Relaxed structures from a DFT study of Li on Al's site at the coherent twin boundary on (111) in Al (Fm-3m)

They can include metastable forms, forms that only their symmetry keeps from distorting, and reference structures, such as a clean host or a free molecule. Many lattices were held, and may come from another functional. Learned potentials proposed many of the starting structures, and made any amorphous part.

A periodic cell with the fault and a point defect at one site (191 Al and 1 Li atoms), relaxed in r2SCAN:
192
Lattice="8.4618 -4.8854 0 0 9.7708 0 0 0 36.9409" pbc="T T T"
Al 5.641 -3.257 2.262
Al 1.41 -0.815 2.261
Al 4.231 -0.815 2.261
Al 7.052 -0.814 2.262
Al 0 1.628 2.261
Al 2.821 1.628 2.26
Al 5.642 1.628 2.261
Al 1.41 4.072 2.261
Al 4.231 4.072 2.261
Al 7.051 4.071 2.262
Al 0 6.514 2.262
Al 2.821 6.514 2.262
Al 7.051 -4.072 4.57
Al 2.821 -1.626 4.57
Al 5.642 -1.628 4.57
Al 1.409 0.814 4.571
Al 4.232 0.814 4.571
Al 7.052 0.814 4.57
Al 0.002 3.256 4.57
Al 2.821 3.258 4.571
Al 5.639 3.256 4.57
Al 1.411 5.7 4.57
Al 4.231 5.7 4.57
Al -0.001 8.142 4.57
Al 4.231 -2.442 6.872
Al 7.052 -2.443 6.872
Al 0.003 0.002 6.876
Al 2.821 0.01 6.879
Al 5.638 0.002 6.876
Al 1.419 2.438 6.879
Al 4.222 2.438 6.879
Al 7.051 2.442 6.872
Al 0.001 4.885 6.872
Al 2.821 4.881 6.876
Al 5.641 4.885 6.872
Al 1.41 7.329 6.872
Al 5.641 -3.257 9.192
Al 1.419 -0.812 9.192
Al 4.222 -0.812 9.192
Al 7.045 -0.811 9.192
Al 0.006 1.635 9.192
Li 2.821 1.628 9.192
Al 5.635 1.635 9.192
Al 1.408 4.063 9.192
Al 4.233 4.063 9.192
Al 7.058 4.075 9.192
Al 0 6.514 9.192
Al 2.821 6.507 9.192
Al 4.231 -2.442 11.512
Al 7.052 -2.443 11.512
Al 0.003 0.002 11.508
Al 2.821 0.01 11.504
Al 5.638 0.002 11.508
Al 1.419 2.438 11.504
Al 4.222 2.438 11.504
Al 7.051 2.442 11.512
Al 0.001 4.885 11.512
Al 2.821 4.881 11.508
Al 5.641 4.885 11.512
Al 1.41 7.329 11.512
Al 7.051 -4.072 13.813
Al 2.821 -1.626 13.813
Al 5.642 -1.628 13.813
Al 1.409 0.814 13.813
Al 4.232 0.814 13.813
Al 7.052 0.814 13.813
Al 0.002 3.256 13.813
Al 2.821 3.258 13.813
Al 5.639 3.256 13.813
Al 1.411 5.7 13.813
Al 4.231 5.7 13.813
Al -0.001 8.142 13.813
Al 5.641 -3.257 16.122
Al 1.41 -0.815 16.122
Al 4.231 -0.815 16.122
Al 7.052 -0.814 16.122
Al 0 1.628 16.122
Al 2.821 1.628 16.124
Al 5.642 1.628 16.122
Al 1.41 4.072 16.122
Al 4.231 4.072 16.122
Al 7.051 4.071 16.122
Al 0 6.514 16.122
Al 2.821 6.514 16.122
Al 4.231 -2.443 18.426
Al 7.052 -2.443 18.426
Al 0 0 18.426
Al 2.821 0 18.426
Al 5.641 0 18.426
Al 1.41 2.443 18.426
Al 4.231 2.443 18.426
Al 7.051 2.443 18.426
Al 0 4.885 18.426
Al 2.821 4.885 18.426
Al 5.641 4.885 18.426
Al 1.41 7.328 18.426
Al 7.052 -4.071 20.729
Al 2.821 -1.628 20.729
Al 5.641 -1.628 20.729
Al 1.411 0.815 20.73
Al 4.23 0.815 20.73
Al 7.051 0.814 20.729
Al 0 3.257 20.729
Al 2.821 3.256 20.73
Al 5.641 3.257 20.729
Al 1.411 5.699 20.729
Al 4.231 5.699 20.729
Al 0 8.143 20.729
Al 5.641 -3.257 23.037
Al 1.411 -0.813 23.037
Al 4.23 -0.813 23.037
Al 7.051 -0.814 23.037
Al 0.001 1.629 23.037
Al 2.821 1.628 23.037
Al 5.64 1.629 23.037
Al 1.411 4.07 23.037
Al 4.23 4.07 23.037
Al 7.052 4.071 23.037
Al 0 6.514 23.037
Al 2.821 6.513 23.037
Al 4.231 -2.443 25.339
Al 7.052 -2.442 25.339
Al 0.001 0 25.339
Al 2.821 0.001 25.34
Al 5.64 0 25.339
Al 1.411 2.442 25.34
Al 4.23 2.442 25.34
Al 7.051 2.443 25.339
Al 0 4.885 25.339
Al 2.821 4.884 25.339
Al 5.641 4.885 25.339
Al 1.411 7.328 25.339
Al 7.052 -4.071 27.662
Al 2.821 -1.628 27.662
Al 5.641 -1.628 27.662
Al 1.411 0.815 27.662
Al 4.23 0.815 27.662
Al 7.051 0.814 27.662
Al 0.001 3.257 27.662
Al 2.821 3.256 27.662
Al 5.641 3.257 27.662
Al 1.411 5.699 27.662
Al 4.231 5.699 27.662
Al 0 8.143 27.662
Al 4.231 -2.443 29.985
Al 7.052 -2.442 29.985
Al 0.001 0 29.985
Al 2.821 0.001 29.984
Al 5.64 0 29.985
Al 1.411 2.442 29.984
Al 4.23 2.442 29.984
Al 7.051 2.443 29.985
Al 0 4.885 29.985
Al 2.821 4.884 29.985
Al 5.641 4.885 29.985
Al 1.411 7.328 29.985
Al 5.641 -3.257 32.288
Al 1.411 -0.813 32.287
Al 4.23 -0.813 32.287
Al 7.051 -0.814 32.287
Al 0.001 1.629 32.287
Al 2.821 1.628 32.287
Al 5.64 1.629 32.287
Al 1.411 4.07 32.287
Al 4.23 4.07 32.287
Al 7.052 4.071 32.287
Al 0 6.514 32.288
Al 2.821 6.513 32.287
Al 7.052 -4.071 34.595
Al 2.821 -1.628 34.595
Al 5.641 -1.628 34.595
Al 1.411 0.815 34.594
Al 4.23 0.815 34.594
Al 7.051 0.814 34.595
Al 0 3.257 34.595
Al 2.821 3.256 34.594
Al 5.641 3.257 34.595
Al 1.411 5.699 34.595
Al 4.231 5.699 34.595
Al 0 8.143 34.595
Al 4.231 -2.443 36.898
Al 7.052 -2.443 36.898
Al 0 0 36.899
Al 2.821 0 36.898
Al 5.641 0 36.899
Al 1.41 2.443 36.898
Al 4.231 2.443 36.898
Al 7.051 2.443 36.898
Al 0 4.885 36.898
Al 2.821 4.885 36.899
Al 5.641 4.885 36.898
Al 1.41 7.328 36.898

A periodic cell with the fault and a point defect at one site (191 Al and 1 Li atoms), relaxed in r2SCAN:
192
Lattice="8.4618 -4.8854 0 0 9.7708 0 0 0 36.9409" pbc="T T T"
Al 5.645 -3.259 2.267
Al 1.411 -0.815 2.265
Al 4.232 -0.816 2.261
Al 7.052 -0.813 2.261
Al 0 1.629 2.265
Al 2.817 1.626 2.267
Al 5.64 1.629 2.261
Al 1.409 4.072 2.261
Al 4.23 4.07 2.261
Al 7.051 4.071 2.265
Al 0 6.518 2.267
Al 2.822 6.514 2.261
Al 7.06 -4.076 4.584
Al 2.821 -1.629 4.57
Al 5.642 -1.629 4.569
Al 1.401 0.809 4.584
Al 4.229 0.814 4.569
Al 7.052 0.816 4.569
Al 0 3.257 4.57
Al 2.819 3.256 4.569
Al 5.641 3.257 4.57
Al 1.41 5.701 4.569
Al 4.232 5.699 4.569
Al 0 8.153 4.584
Al 7.058 -2.451 6.872
Al 4.232 -2.444 6.871
Li 0 0 6.896
Al 2.81 -0.001 6.872
Al 5.641 0 6.871
Al 1.404 2.434 6.872
Al 4.229 2.442 6.871
Al 7.056 2.453 6.872
Al 0 4.887 6.871
Al 2.821 4.885 6.871
Al 5.652 4.884 6.872
Al 1.406 7.338 6.872
Al 5.642 -3.257 9.193
Al 1.411 -0.815 9.188
Al 4.233 -0.815 9.192
Al 7.051 -0.812 9.192
Al 0 1.63 9.188
Al 2.82 1.628 9.193
Al 5.64 1.627 9.192
Al 1.411 4.073 9.192
Al 4.228 4.071 9.192
Al 7.05 4.07 9.188
Al 0 6.515 9.193
Al 2.822 6.512 9.192
Al 4.232 -2.443 11.513
Al 7.052 -2.443 11.511
Al 0 0 11.518
Al 2.82 0 11.511
Al 5.641 0 11.515
Al 1.41 2.442 11.511
Al 4.23 2.442 11.513
Al 7.052 2.443 11.511
Al 0 4.886 11.513
Al 2.821 4.885 11.515
Al 5.642 4.885 11.511
Al 1.41 7.328 11.511
Al 7.05 -4.07 13.817
Al 2.821 -1.629 13.815
Al 5.641 -1.628 13.816
Al 1.412 0.815 13.817
Al 4.231 0.814 13.816
Al 7.051 0.814 13.816
Al 0 3.257 13.815
Al 2.821 3.257 13.816
Al 5.641 3.257 13.815
Al 1.41 5.699 13.816
Al 4.23 5.7 13.816
Al 0 8.14 13.817
Al 5.641 -3.257 16.122
Al 1.41 -0.814 16.121
Al 4.23 -0.814 16.122
Al 7.052 -0.815 16.122
Al 0 1.628 16.121
Al 2.82 1.628 16.122
Al 5.642 1.629 16.122
Al 1.41 4.07 16.122
Al 4.232 4.071 16.122
Al 7.052 4.071 16.121
Al 0 6.514 16.122
Al 2.82 6.515 16.122
Al 4.23 -2.442 18.425
Al 7.052 -2.443 18.426
Al 0 0 18.426
Al 2.82 0 18.426
Al 5.641 0 18.426
Al 1.41 2.442 18.426
Al 4.231 2.443 18.425
Al 7.052 2.443 18.426
Al 0 4.885 18.425
Al 2.821 4.885 18.426
Al 5.642 4.885 18.426
Al 1.41 7.329 18.426
Al 7.052 -4.072 20.729
Al 2.82 -1.628 20.729
Al 5.642 -1.629 20.729
Al 1.409 0.814 20.729
Al 4.23 0.814 20.729
Al 7.052 0.815 20.729
Al 0 3.256 20.729
Al 2.82 3.256 20.729
Al 5.642 3.257 20.729
Al 1.41 5.7 20.729
Al 4.232 5.7 20.729
Al 0 8.143 20.729
Al 5.642 -3.257 23.036
Al 1.41 -0.814 23.036
Al 4.23 -0.815 23.036
Al 7.052 -0.814 23.036
Al 0 1.628 23.036
Al 2.82 1.628 23.036
Al 5.641 1.629 23.036
Al 1.41 4.071 23.036
Al 4.231 4.071 23.036
Al 7.052 4.072 23.036
Al 0 6.515 23.036
Al 2.821 6.515 23.036
Al 4.23 -2.442 25.338
Al 7.052 -2.444 25.337
Al 0 0 25.337
Al 2.82 0 25.337
Al 5.641 0 25.337
Al 1.41 2.442 25.337
Al 4.231 2.443 25.338
Al 7.052 2.443 25.337
Al 0 4.885 25.338
Al 2.821 4.885 25.337
Al 5.642 4.886 25.337
Al 1.409 7.329 25.337
Al 7.052 -4.071 27.659
Al 2.82 -1.628 27.66
Al 5.641 -1.629 27.66
Al 1.41 0.814 27.659
Al 4.231 0.814 27.66
Al 7.052 0.814 27.66
Al 0 3.256 27.66
Al 2.821 3.257 27.66
Al 5.642 3.257 27.66
Al 1.41 5.7 27.66
Al 4.231 5.7 27.66
Al 0 8.143 27.659
Al 4.231 -2.443 29.983
Al 7.052 -2.444 29.982
Al 0 0 29.983
Al 2.82 0 29.982
Al 5.641 0 29.983
Al 1.41 2.442 29.982
Al 4.231 2.443 29.983
Al 7.052 2.444 29.982
Al 0 4.885 29.983
Al 2.821 4.885 29.983
Al 5.642 4.885 29.982
Al 1.41 7.329 29.982
Al 5.641 -3.257 32.286
Al 1.41 -0.814 32.286
Al 4.23 -0.814 32.286
Al 7.052 -0.815 32.286
Al 0 1.628 32.286
Al 2.821 1.629 32.286
Al 5.642 1.629 32.286
Al 1.41 4.07 32.286
Al 4.232 4.072 32.286
Al 7.052 4.071 32.286
Al 0 6.514 32.286
Al 2.82 6.514 32.286
Al 7.051 -4.071 34.594
Al 2.82 -1.628 34.595
Al 5.641 -1.629 34.594
Al 1.411 0.814 34.594
Al 4.231 0.814 34.594
Al 7.052 0.814 34.594
Al 0 3.257 34.595
Al 2.821 3.257 34.594
Al 5.642 3.257 34.595
Al 1.41 5.7 34.594
Al 4.231 5.7 34.594
Al 0 8.142 34.594
Al 4.231 -2.443 36.897
Al 7.051 -2.442 36.898
Al 0 0 36.897
Al 2.821 0 36.898
Al 5.641 0 36.898
Al 1.411 2.443 36.898
Al 4.23 2.442 36.897
Al 7.051 2.442 36.898
Al 0 4.886 36.897
Al 2.821 4.885 36.898
Al 5.64 4.886 36.898
Al 1.41 7.327 36.898

A periodic cell with the fault and a point defect at one site (191 Al and 1 Li atoms), relaxed in r2SCAN:
192
Lattice="8.4618 -4.8854 0 0 9.7708 0 0 0 36.9409" pbc="T T T"
Al 1.41 -0.804 2.275
Al 4.233 -0.815 2.26
Al 7.054 -0.815 2.26
Al 0.009 1.623 2.275
Al 2.812 1.623 2.275
Al 5.64 1.626 2.26
Al 8.461 1.631 2.26
Al 1.41 4.074 2.26
Al 4.228 4.071 2.26
Al 7.049 4.07 2.26
Al 2.822 6.516 2.26
Al 5.643 6.512 2.26
Al 7.064 -4.071 4.569
Al 2.814 -1.617 4.569
Al 5.641 -1.628 4.569
Li 1.41 0.814 4.575
Al 4.218 0.814 4.569
Al 7.051 0.814 4.569
Al 0.006 3.246 4.569
Al 2.814 3.246 4.569
Al 5.642 3.257 4.569
Al 1.41 5.699 4.569
Al 4.231 5.7 4.569
Al 0.006 8.153 4.569
Al 4.228 -2.442 6.872
Al 7.051 -2.442 6.872
Al 0.009 0.005 6.858
Al 2.811 0.005 6.858
Al 5.639 0.002 6.872
Al 1.41 2.432 6.858
Al 4.231 2.443 6.872
Al 7.055 2.444 6.872
Al -0.001 4.882 6.872
Al 2.821 4.882 6.872
Al 5.644 4.888 6.872
Al 1.41 7.328 6.872
Al 5.641 -3.258 9.195
Al 1.41 -0.813 9.192
Al 4.226 -0.812 9.189
Al 7.052 -0.813 9.195
Al 0.001 1.628 9.192
Al 2.82 1.628 9.192
Al 5.642 1.628 9.195
Al 1.41 4.066 9.189
Al 4.231 4.072 9.195
Al 7.056 4.074 9.189
Al -0.001 6.514 9.195
Al 2.821 6.514 9.195
Al 4.231 -2.442 11.516
Al 7.051 -2.442 11.518
Al 2.822 -0.001 11.516
Al 5.64 -0.001 11.516
Al 1.41 2.444 11.516
Al 4.231 2.443 11.518
Al 7.051 2.444 11.516
Al 0.001 4.885 11.516
Al 2.819 4.885 11.516
Al 5.642 4.884 11.516
Al 8.461 4.885 11.516
Al 1.41 7.327 11.518
Al 7.052 -4.071 13.816
Al 2.821 -1.628 13.816
Al 5.642 -1.629 13.817
Al 1.41 0.814 13.817
Al 4.231 0.814 13.816
Al 7.051 0.814 13.817
Al 0 3.257 13.816
Al 2.82 3.257 13.816
Al 5.641 3.257 13.817
Al 1.41 5.7 13.817
Al 4.231 5.7 13.817
Al 0 8.143 13.816
Al 5.641 -3.257 16.124
Al 1.41 -0.813 16.124
Al 4.231 -0.814 16.124
Al 7.052 -0.814 16.124
Al 0.001 1.628 16.124
Al 2.82 1.628 16.124
Al 5.641 1.628 16.124
Al 1.41 4.071 16.124
Al 4.23 4.071 16.124
Al 7.052 4.071 16.124
Al 0 6.514 16.124
Al 2.821 6.514 16.124
Al 4.231 -2.442 18.427
Al 7.052 -2.443 18.427
Al 0 0 18.427
Al 2.82 0 18.427
Al 5.641 0 18.427
Al 1.41 2.442 18.427
Al 4.23 2.442 18.427
Al 7.052 2.443 18.427
Al 0 4.885 18.427
Al 2.82 4.885 18.427
Al 5.642 4.885 18.427
Al 1.41 7.329 18.427
Al 7.053 -4.071 20.73
Al 2.82 -1.628 20.73
Al 5.641 -1.628 20.73
Al 1.41 0.814 20.731
Al 4.23 0.814 20.73
Al 7.051 0.814 20.73
Al 0 3.256 20.73
Al 2.82 3.256 20.73
Al 5.641 3.257 20.73
Al 1.41 5.7 20.73
Al 4.231 5.7 20.73
Al 0.001 8.143 20.73
Al 5.642 -3.257 23.036
Al 1.41 -0.813 23.037
Al 4.23 -0.814 23.036
Al 7.051 -0.815 23.036
Al 0.001 1.628 23.037
Al 2.82 1.628 23.037
Al 5.641 1.629 23.036
Al 1.41 4.071 23.036
Al 4.231 4.071 23.036
Al 7.052 4.071 23.036
Al 0 6.514 23.036
Al 2.82 6.514 23.036
Al 4.231 -2.443 25.338
Al 7.053 -2.443 25.338
Al 0 0 25.337
Al 2.82 0 25.337
Al 5.641 0 25.338
Al 1.41 2.442 25.337
Al 4.23 2.442 25.338
Al 7.051 2.443 25.338
Al 0 4.886 25.338
Al 2.82 4.886 25.338
Al 5.641 4.885 25.338
Al 1.41 7.329 25.338
Al 7.052 -4.071 27.659
Al 2.82 -1.628 27.659
Al 5.641 -1.628 27.66
Al 1.41 0.814 27.66
Al 4.23 0.814 27.659
Al 7.051 0.814 27.66
Al 0 3.256 27.659
Al 2.82 3.256 27.659
Al 5.641 3.257 27.66
Al 1.41 5.7 27.66
Al 4.231 5.7 27.66
Al 0 8.143 27.659
Al 4.23 -2.442 29.983
Al 7.051 -2.443 29.983
Al 0 0 29.983
Al 2.82 0 29.983
Al 5.64 0 29.983
Al 1.41 2.442 29.983
Al 4.231 2.443 29.983
Al 7.052 2.443 29.983
Al 0 4.885 29.983
Al 2.82 4.885 29.983
Al 5.642 4.886 29.983
Al 1.41 7.328 29.983
Al 5.641 -3.257 32.285
Al 1.41 -0.815 32.286
Al 4.231 -0.814 32.286
Al 7.051 -0.814 32.285
Al -0.001 1.629 32.286
Al 2.821 1.629 32.286
Al 5.641 1.629 32.285
Al 1.41 4.071 32.286
Al 4.231 4.071 32.285
Al 7.051 4.071 32.286
Al 0 6.514 32.285
Al 2.821 6.514 32.285
Al 7.051 -4.07 34.593
Al 5.641 -1.628 34.592
Al 8.461 -1.628 34.593
Al 1.41 0.814 34.592
Al 4.232 0.815 34.593
Al 7.051 0.814 34.59
Al 2.822 3.257 34.593
Al 5.641 3.257 34.592
Al 1.41 5.7 34.592
Al 4.231 5.7 34.59
Al 0 8.141 34.593
Al 2.82 8.141 34.593
Al 4.232 -2.443 36.896
Al 7.054 -2.444 36.901
Al 2.822 -0.001 36.899
Al 5.643 -0.001 36.896
Al 1.41 2.444 36.899
Al 4.228 2.441 36.901
Al 7.05 2.442 36.896
Al 0 4.887 36.896
Al 2.82 4.887 36.896
Al 5.64 4.884 36.896
Al 8.461 4.885 36.899
Al 1.41 7.332 36.901

A periodic cell with the fault and a point defect at one site (191 Al and 1 Li atoms), relaxed in r2SCAN:
192
Lattice="8.4618 -4.8854 0 0 9.7708 0 0 0 36.9409" pbc="T T T"
Al 5.641 -3.257 2.261
Al 1.416 -0.804 2.261
Al 4.225 -0.804 2.261
Al 7.052 -0.814 2.261
Al 0.012 1.629 2.261
Li 2.821 1.628 2.267
Al 5.629 1.629 2.261
Al 1.416 4.061 2.261
Al 4.225 4.061 2.261
Al 7.051 4.071 2.261
Al 0 6.514 2.261
Al 2.821 6.514 2.261
Al 7.053 -4.069 4.569
Al 5.639 -1.629 4.569
Al 8.46 -1.627 4.569
Al 1.417 0.818 4.556
Al 4.224 0.818 4.556
Al 7.05 0.816 4.569
Al 2.821 3.249 4.556
Al 5.643 3.258 4.569
Al 1.409 5.698 4.569
Al 4.232 5.698 4.569
Al 0.002 8.142 4.569
Al 2.821 8.14 4.569
Al 7.051 -2.441 6.872
Al 0.004 0.002 6.866
Al 2.821 -0.001 6.868
Al 5.637 0.002 6.866
Al 8.46 0 6.872
Al 1.409 2.443 6.868
Al 4.232 2.443 6.868
Al 7.052 2.444 6.872
Al 2.821 4.881 6.866
Al 5.643 4.886 6.872
Al 1.411 7.327 6.872
Al 4.23 7.327 6.872
Al 5.641 -3.257 9.195
Al 1.41 -0.814 9.193
Al 4.231 -0.814 9.193
Al 7.053 -0.815 9.194
Al 0 1.628 9.193
Al 2.821 1.628 9.196
Al 5.641 1.628 9.193
Al 1.411 4.072 9.193
Al 4.231 4.072 9.193
Al 7.05 4.071 9.194
Al 0 6.514 9.195
Al 2.821 6.515 9.194
Al 4.231 -2.442 11.515
Al 7.052 -2.443 11.515
Al 0 0 11.515
Al 2.821 0 11.515
Al 5.641 0 11.515
Al 1.41 2.443 11.515
Al 4.231 2.443 11.515
Al 7.051 2.443 11.515
Al 0 4.885 11.515
Al 2.821 4.885 11.515
Al 5.641 4.885 11.515
Al 1.411 7.328 11.515
Al 7.052 -4.071 13.816
Al 2.821 -1.629 13.816
Al 5.641 -1.628 13.816
Al 1.411 0.815 13.816
Al 4.23 0.815 13.816
Al 7.051 0.814 13.816
Al 0 3.257 13.816
Al 2.821 3.256 13.816
Al 5.641 3.257 13.816
Al 1.411 5.699 13.816
Al 4.23 5.699 13.816
Al 0 8.143 13.816
Al 5.641 -3.257 16.124
Al 1.411 -0.814 16.124
Al 4.23 -0.814 16.124
Al 7.051 -0.814 16.124
Al 0.001 1.629 16.124
Al 2.821 1.628 16.123
Al 5.64 1.629 16.124
Al 1.411 4.07 16.124
Al 4.231 4.07 16.124
Al 7.052 4.071 16.124
Al 0 6.514 16.124
Al 2.821 6.514 16.124
Al 4.231 -2.442 18.427
Al 7.052 -2.443 18.427
Al 0.001 0 18.427
Al 2.821 0.001 18.428
Al 5.641 0 18.427
Al 1.411 2.442 18.428
Al 4.23 2.442 18.428
Al 7.051 2.443 18.427
Al 0 4.885 18.427
Al 2.821 4.885 18.427
Al 5.641 4.885 18.427
Al 1.411 7.328 18.427
Al 7.052 -4.071 20.731
Al 2.821 -1.628 20.731
Al 5.641 -1.628 20.731
Al 1.411 0.815 20.73
Al 4.23 0.815 20.73
Al 7.051 0.814 20.731
Al 0 3.257 20.731
Al 2.821 3.256 20.73
Al 5.641 3.257 20.731
Al 1.411 5.699 20.731
Al 4.231 5.699 20.731
Al 0 8.143 20.731
Al 5.641 -3.257 23.038
Al 1.411 -0.813 23.037
Al 4.23 -0.813 23.037
Al 7.051 -0.814 23.037
Al 0.001 1.629 23.037
Al 2.821 1.628 23.035
Al 5.64 1.629 23.037
Al 1.411 4.07 23.037
Al 4.231 4.07 23.037
Al 7.052 4.071 23.037
Al 0 6.514 23.038
Al 2.821 6.513 23.037
Al 4.23 -2.442 25.338
Al 7.052 -2.443 25.338
Al 0.001 0.001 25.338
Al 2.821 0.001 25.338
Al 5.64 0.001 25.338
Al 1.411 2.442 25.338
Al 4.23 2.442 25.338
Al 7.051 2.443 25.338
Al 0 4.885 25.338
Al 2.821 4.884 25.338
Al 5.641 4.885 25.338
Al 1.411 7.329 25.338
Al 7.052 -4.071 27.661
Al 2.821 -1.628 27.661
Al 5.64 -1.628 27.661
Al 1.411 0.815 27.66
Al 4.23 0.815 27.66
Al 7.051 0.815 27.661
Al 0.001 3.257 27.661
Al 2.821 3.256 27.66
Al 5.641 3.257 27.661
Al 1.41 5.699 27.661
Al 4.231 5.699 27.661
Al 0.001 8.143 27.661
Al 4.231 -2.442 29.983
Al 7.052 -2.443 29.983
Al 0 0 29.985
Al 2.821 0 29.983
Al 5.641 0 29.985
Al 1.41 2.443 29.983
Al 4.231 2.443 29.983
Al 7.051 2.442 29.983
Al 0.001 4.885 29.983
Al 2.821 4.885 29.985
Al 5.641 4.885 29.983
Al 1.41 7.329 29.983
Al 5.641 -3.257 32.284
Al 1.41 -0.815 32.285
Al 4.231 -0.815 32.285
Al 7.052 -0.814 32.285
Al -0.001 1.629 32.285
Al 2.821 1.628 32.284
Al 5.642 1.629 32.285
Al 1.409 4.072 32.285
Al 4.232 4.072 32.285
Al 7.051 4.071 32.285
Al 0 6.514 32.284
Al 2.821 6.514 32.285
Al 2.821 -1.625 34.598
Al 5.643 -1.629 34.592
Al 1.409 0.814 34.596
Al 4.232 0.814 34.596
Al 7.053 0.813 34.592
Al 0.003 3.255 34.598
Al 2.821 3.258 34.596
Al 5.638 3.255 34.598
Al 8.46 3.257 34.592
Al 1.411 5.701 34.592
Al 4.23 5.701 34.592
Al 7.05 5.698 34.592
Al 4.232 -2.441 36.896
Al 7.053 -2.444 36.896
Al 2.821 0.009 36.911
Al 5.643 -0.001 36.896
Al 1.418 2.438 36.911
Al 4.223 2.438 36.911
Al 7.05 2.441 36.896
Al 0.002 4.885 36.896
Al 2.821 4.888 36.896
Al 5.639 4.885 36.896
Al 8.46 4.884 36.896
Al 1.409 7.33 36.896

A periodic cell with the fault and a point defect at one site (191 Al and 1 Li atoms), relaxed in r2SCAN:
192
Lattice="8.4618 -4.8854 0 0 9.7708 0 0 0 36.9409" pbc="T T T"
Al 1.402 -0.81 2.249
Al 0 1.619 2.249
Al 7.059 4.076 2.249
Al 5.64 -3.256 2.262
Al 4.23 -0.813 2.262
Al 7.051 -0.816 2.262
Al 2.822 1.629 2.262
Al 5.643 1.629 2.262
Al 1.411 4.07 2.262
Al 4.232 4.072 2.262
Al 0 6.513 2.262
Al 2.819 6.514 2.262
Al 7.05 -4.071 4.566
Al 2.818 -1.627 4.565
Al 5.64 -1.628 4.569
Al 1.411 0.815 4.566
Al 4.232 0.815 4.569
Al 7.052 0.813 4.569
Al 0 3.254 4.565
Al 2.822 3.257 4.569
Al 5.644 3.258 4.565
Al 1.41 5.699 4.569
Al 4.23 5.7 4.569
Al 0 8.141 4.566
Al 4.231 -2.443 6.871
Al 7.052 -2.442 6.87
Al 0 0 6.871
Al 2.821 0 6.87
Al 5.641 0 6.872
Al 1.41 2.443 6.87
Al 4.231 2.443 6.871
Al 7.051 2.442 6.87
Al 0 4.885 6.871
Al 2.821 4.885 6.872
Al 5.641 4.885 6.87
Al 1.411 7.328 6.87
Al 5.642 -3.257 9.192
Al 1.411 -0.815 9.193
Al 4.231 -0.814 9.193
Al 7.052 -0.815 9.193
Al 0 1.629 9.193
Al 2.82 1.628 9.192
Al 5.641 1.629 9.193
Al 1.41 4.071 9.193
Al 4.231 4.071 9.193
Al 7.051 4.071 9.193
Al 0 6.514 9.192
Al 2.82 6.514 9.193
Al 4.231 -2.443 11.514
Al 7.052 -2.443 11.514
Al 0 0 11.515
Al 2.82 0 11.514
Al 5.641 0 11.514
Al 1.41 2.442 11.514
Al 4.231 2.443 11.514
Al 7.052 2.443 11.514
Al 0 4.885 11.514
Al 2.821 4.885 11.514
Al 5.642 4.886 11.514
Al 1.41 7.329 11.514
Al 7.052 -4.072 13.817
Al 2.82 -1.628 13.816
Al 5.642 -1.629 13.816
Al 1.41 0.814 13.817
Al 4.23 0.814 13.816
Al 7.052 0.815 13.816
Al 0 3.256 13.816
Al 2.82 3.256 13.816
Al 5.642 3.257 13.816
Al 1.41 5.7 13.816
Al 4.232 5.7 13.816
Al 0 8.143 13.817
Al 5.642 -3.257 16.123
Al 1.41 -0.814 16.123
Al 4.23 -0.815 16.123
Al 7.052 -0.815 16.123
Al 0 1.628 16.123
Al 2.82 1.628 16.123
Al 5.641 1.629 16.123
Al 1.41 4.071 16.123
Al 4.231 4.071 16.123
Al 7.052 4.072 16.123
Al 0 6.515 16.123
Al 2.821 6.515 16.123
Al 4.231 -2.443 18.427
Al 7.052 -2.444 18.427
Al 0 0 18.427
Al 2.819 0 18.427
Al 5.641 0 18.427
Al 1.41 2.442 18.427
Al 4.231 2.443 18.427
Al 7.052 2.444 18.427
Al 0 4.885 18.427
Al 2.821 4.885 18.427
Al 5.642 4.885 18.427
Al 1.41 7.329 18.427
Al 7.052 -4.072 20.73
Al 2.82 -1.628 20.731
Al 5.641 -1.629 20.731
Al 1.41 0.814 20.73
Al 4.23 0.815 20.731
Al 7.052 0.815 20.731
Al 0 3.256 20.731
Al 2.821 3.256 20.731
Al 5.642 3.257 20.731
Al 1.41 5.7 20.731
Al 4.231 5.7 20.731
Al 0 8.143 20.73
Al 5.642 -3.257 23.038
Al 1.41 -0.814 23.037
Al 4.23 -0.814 23.038
Al 7.052 -0.815 23.038
Al 0 1.628 23.037
Al 2.82 1.628 23.038
Al 5.642 1.629 23.038
Al 1.41 4.071 23.038
Al 4.232 4.071 23.038
Al 7.052 4.072 23.037
Al 0 6.515 23.038
Al 2.82 6.514 23.038
Al 4.231 -2.443 25.34
Al 7.052 -2.443 25.34
Al 0 0 25.339
Al 2.82 0 25.34
Al 5.641 0 25.34
Al 1.41 2.442 25.34
Al 4.231 2.443 25.34
Al 7.052 2.443 25.34
Al 0 4.886 25.34
Al 2.821 4.885 25.34
Al 5.642 4.885 25.34
Al 1.41 7.329 25.34
Al 7.051 -4.071 27.661
Al 2.82 -1.628 27.662
Al 5.641 -1.629 27.661
Al 1.411 0.815 27.661
Al 4.231 0.814 27.661
Al 7.052 0.815 27.661
Al 0 3.257 27.662
Al 2.82 3.257 27.661
Al 5.642 3.257 27.662
Al 1.41 5.7 27.661
Al 4.231 5.7 27.661
Al 0 8.142 27.661
Al 4.231 -2.443 29.983
Al 7.051 -2.442 29.983
Al 0 0 29.983
Al 2.821 0 29.983
Al 5.641 0 29.982
Al 1.411 2.443 29.983
Al 4.231 2.443 29.983
Al 7.052 2.442 29.983
Al 0 4.886 29.983
Al 2.821 4.885 29.982
Al 5.641 4.886 29.983
Al 1.41 7.327 29.983
Al 5.644 -3.258 32.289
Al 1.411 -0.815 32.288
Al 4.232 -0.815 32.284
Al 7.052 -0.813 32.284
Al 0 1.63 32.288
Al 2.818 1.627 32.289
Al 5.64 1.628 32.284
Al 1.41 4.072 32.284
Al 4.23 4.07 32.284
Al 7.05 4.071 32.288
Al 0 6.517 32.289
Al 2.822 6.514 32.284
Al 7.059 -4.076 34.605
Al 2.822 -1.629 34.592
Al 5.643 -1.629 34.592
Al 1.402 0.81 34.605
Al 4.23 0.813 34.592
Al 7.051 0.816 34.592
Al 0 3.258 34.592
Al 2.819 3.257 34.592
Al 5.64 3.256 34.592
Al 1.411 5.701 34.592
Al 4.232 5.698 34.592
Al 0 8.152 34.605
Al 7.057 -2.453 36.897
Al 4.231 -2.443 36.897
Li 0 0 36.897
Al 2.809 0 36.897
Al 5.641 0 36.897
Al 1.405 2.433 36.897
Al 4.231 2.443 36.897
Al 7.057 2.453 36.897
Al 0 4.885 36.897
Al 2.821 4.885 36.897
Al 5.653 4.885 36.897
Al 1.405 7.338 36.897
